Relaxed structures from a DFT study of these cases:
- the reaction MgCl2* + PMe3(g) → MgCl2(PMe3)* at a top Mg atom (originally bonded to 5 O) on bare MgO(100)
- the reaction MgCl2(PMe3)* + 2 H* (on O) → Mg vacancy holding 2 H + MgCl2(PMe3)(g) at a top Mg atom (originally bonded to 5 O) on bare MgO(100)
- the reaction Mg* + 2 HCl(g) + PMe3(g) → Mg vacancy holding 2 H + MgCl2(PMe3)(g) at a top Mg atom (originally bonded to 5 O) on bare MgO(100)
- the etch reaction MgO(s) + 2 HCl(g) + PMe3(g) → MgCl2(PMe3)(g) + H2O(g) of bulk MgO (Fm-3m)
- a top Mg atom (originally bonded to 5 O) carrying 2 Cl (the surface has 2 H on its O atoms) on bare MgO(100)
- a top Mg atom (originally bonded to 5 O) carrying 2 Cl and 1 PMe3 (the surface has 2 H on its O atoms) on bare MgO(100)

They can include metastable forms and reference structures, such as a clean host or a free molecule. Learned potentials proposed many of the starting structures, and made any amorphous part.

A slab (C3Cl2H11Mg48O48P), relaxed in r2SCAN+rVV10 with the first 32 atoms held:
113
Lattice="11.8655 0 0 0 11.8655 0 0 0 25" pbc="T T F"
O 1.464 1.476 6
O 4.431 1.476 6
O 7.397 1.476 6
O 10.364 1.476 6
Mg 2.948 2.96 6.04
Mg 5.915 2.96 6.04
Mg 8.881 2.96 6.04
Mg 11.847 2.96 6.04
O 1.464 4.442 6
O 4.431 4.442 6
O 7.397 4.442 6
O 10.364 4.442 6
Mg 2.948 5.926 6.04
Mg 5.915 5.926 6.04
Mg 8.881 5.926 6.04
Mg 11.847 5.926 6.04
O 1.464 7.408 6
O 4.431 7.408 6
O 7.397 7.408 6
O 10.364 7.408 6
Mg 2.948 8.892 6.04
Mg 5.915 8.892 6.04
Mg 8.881 8.892 6.04
Mg 11.847 8.892 6.04
O 1.464 10.375 6
O 4.431 10.375 6
O 7.397 10.375 6
O 10.364 10.375 6
Mg 2.948 11.859 6.04
Mg 5.915 11.859 6.04
Mg 8.881 11.859 6.04
Mg 11.847 11.859 6.04
O 8.879 0.002 8.134
Mg 1.471 1.468 8.097
Mg 7.353 1.51 8.121
Mg 10.372 1.465 8.101
O 2.928 2.958 8.115
O 5.934 2.959 8.053
O 8.878 2.96 8.143
O 11.839 2.959 8.104
Mg 7.351 4.41 8.123
Mg 1.47 4.453 8.096
Mg 10.371 4.455 8.1
O 2.946 5.929 8.12
O 8.876 5.915 8.134
O 11.843 5.936 8.106
Mg 1.472 7.412 8.112
Mg 4.429 7.399 8.127
Mg 7.386 7.397 8.137
Mg 10.37 7.419 8.105
O 2.946 8.893 8.119
O 5.914 8.892 8.127
O 8.882 8.892 8.123
O 11.85 8.893 8.114
Mg 1.473 10.372 8.112
Mg 4.43 10.383 8.125
Mg 7.389 10.385 8.134
Mg 10.37 10.365 8.105
O 11.845 11.849 8.108
O 2.947 11.855 8.121
O 5.924 0.006 8.174
Mg 4.468 1.522 8.172
Mg 4.465 4.397 8.173
O 5.921 5.909 8.18
O 1.431 1.467 10.212
O 10.406 1.465 10.23
Mg 2.826 2.961 10.168
Mg 9.031 2.959 10.162
Mg 11.86 2.966 10.169
O 1.429 4.455 10.206
O 10.403 4.455 10.225
Mg 2.92 5.928 10.198
Mg 11.863 5.932 10.181
Mg 8.959 6.004 10.191
O 1.459 7.412 10.238
O 4.41 7.423 10.242
O 7.404 7.404 10.248
O 10.383 7.426 10.232
Mg 2.946 8.892 10.204
Mg 5.913 8.891 10.211
Mg 8.874 8.891 10.204
Mg 11.858 8.892 10.196
O 1.461 10.376 10.24
O 4.414 10.362 10.245
O 7.404 10.38 10.248
O 10.385 10.359 10.232
Mg 8.962 11.778 10.189
Mg 2.929 11.855 10.195
Mg 11.864 11.853 10.179
O 7.604 1.44 10.299
O 4.359 1.47 10.254
O 4.337 4.439 10.255
O 7.605 4.466 10.315
Mg 5.827 5.971 10.322
Mg 5.837 11.816 10.302
H 7.284 1.5 11.226
H 7.281 4.437 11.242
Mg 5.167 2.968 11.332
H 1.947 0.349 12.735
H 0.418 2.566 12.713
Cl 6.125 1.177 12.798
Cl 6.053 4.844 12.761
P 2.807 2.576 13.127
H 0.986 4.207 13.083
H 3.58 0.302 13.446
C 1.077 3.155 13.355
C 2.607 0.792 13.485
H 0.753 3.015 14.389
H 2.162 0.636 14.47
H 3.639 4.276 14.638
H 4.599 2.804 14.734
C 3.581 3.188 14.667
H 3.007 2.871 15.54

A slab (C3Cl2H11Mg48O48P), relaxed in r2SCAN+rVV10 with the first 32 atoms held:
113
Lattice="11.8655 0 0 0 11.8655 0 0 0 25" pbc="T T F"
O 1.464 1.476 6
O 4.431 1.476 6
O 7.397 1.476 6
O 10.364 1.476 6
Mg 2.948 2.96 6.04
Mg 5.915 2.96 6.04
Mg 8.881 2.96 6.04
Mg 11.847 2.96 6.04
O 1.464 4.442 6
O 4.431 4.442 6
O 7.397 4.442 6
O 10.364 4.442 6
Mg 2.948 5.926 6.04
Mg 5.915 5.926 6.04
Mg 8.881 5.926 6.04
Mg 11.847 5.926 6.04
O 1.464 7.408 6
O 4.431 7.408 6
O 7.397 7.408 6
O 10.364 7.408 6
Mg 2.948 8.892 6.04
Mg 5.915 8.892 6.04
Mg 8.881 8.892 6.04
Mg 11.847 8.892 6.04
O 1.464 10.375 6
O 4.431 10.375 6
O 7.397 10.375 6
O 10.364 10.375 6
Mg 2.948 11.859 6.04
Mg 5.915 11.859 6.04
Mg 8.881 11.859 6.04
Mg 11.847 11.859 6.04
O 8.878 0.002 8.133
Mg 1.469 1.465 8.094
Mg 7.352 1.511 8.124
Mg 10.37 1.464 8.099
O 2.928 2.958 8.11
O 5.933 2.959 8.05
O 8.88 2.959 8.14
O 11.84 2.959 8.101
Mg 7.352 4.408 8.124
Mg 1.469 4.454 8.094
Mg 10.371 4.455 8.1
O 2.947 5.927 8.122
O 8.878 5.916 8.134
O 11.844 5.935 8.108
Mg 1.472 7.412 8.113
Mg 4.429 7.399 8.128
Mg 7.387 7.397 8.137
Mg 10.37 7.419 8.106
O 2.946 8.892 8.12
O 5.913 8.892 8.127
O 8.882 8.892 8.123
O 11.851 8.892 8.114
Mg 1.472 10.372 8.112
Mg 4.429 10.384 8.127
Mg 7.387 10.386 8.136
Mg 10.37 10.364 8.105
O 11.845 11.849 8.108
O 2.946 11.857 8.124
O 5.921 0.008 8.179
Mg 4.47 1.522 8.175
Mg 4.469 4.397 8.175
O 5.92 5.909 8.18
Mg 2.829 2.962 10.141
O 1.431 1.473 10.217
O 10.406 1.464 10.225
Mg 9.032 2.959 10.158
Mg 11.858 2.959 10.161
O 1.431 4.448 10.207
O 10.407 4.453 10.226
Mg 2.921 5.927 10.2
Mg 11.864 5.93 10.184
Mg 8.96 6.005 10.191
O 1.46 7.41 10.239
O 4.411 7.422 10.244
O 7.404 7.405 10.248
O 10.384 7.425 10.233
Mg 2.946 8.892 10.205
Mg 5.914 8.892 10.212
Mg 8.874 8.891 10.204
Mg 11.858 8.892 10.197
O 1.46 10.376 10.24
O 4.412 10.362 10.246
O 7.404 10.379 10.247
O 10.384 10.359 10.232
Mg 8.96 11.778 10.19
Mg 2.924 11.855 10.2
Mg 11.861 11.853 10.18
O 7.609 1.446 10.296
O 4.341 1.479 10.268
O 4.336 4.437 10.268
O 7.61 4.472 10.298
Mg 5.83 5.967 10.321
Mg 5.833 11.817 10.315
H 7.277 1.503 11.217
H 7.276 4.417 11.218
Mg 5.117 2.963 11.404
H 1.739 0.794 12.721
Cl 6.113 1.076 12.775
H 0.815 3.541 12.781
Cl 6.104 4.825 12.772
P 3.055 2.727 13.303
H 3.3 0.331 13.442
C 2.452 1.015 13.518
C 1.532 3.709 13.585
H 1.784 4.771 13.584
H 1.964 0.878 14.486
H 1.072 3.451 14.541
H 4.838 2.421 14.905
C 3.932 3.026 14.878
H 4.225 4.074 14.933
H 3.291 2.774 15.725
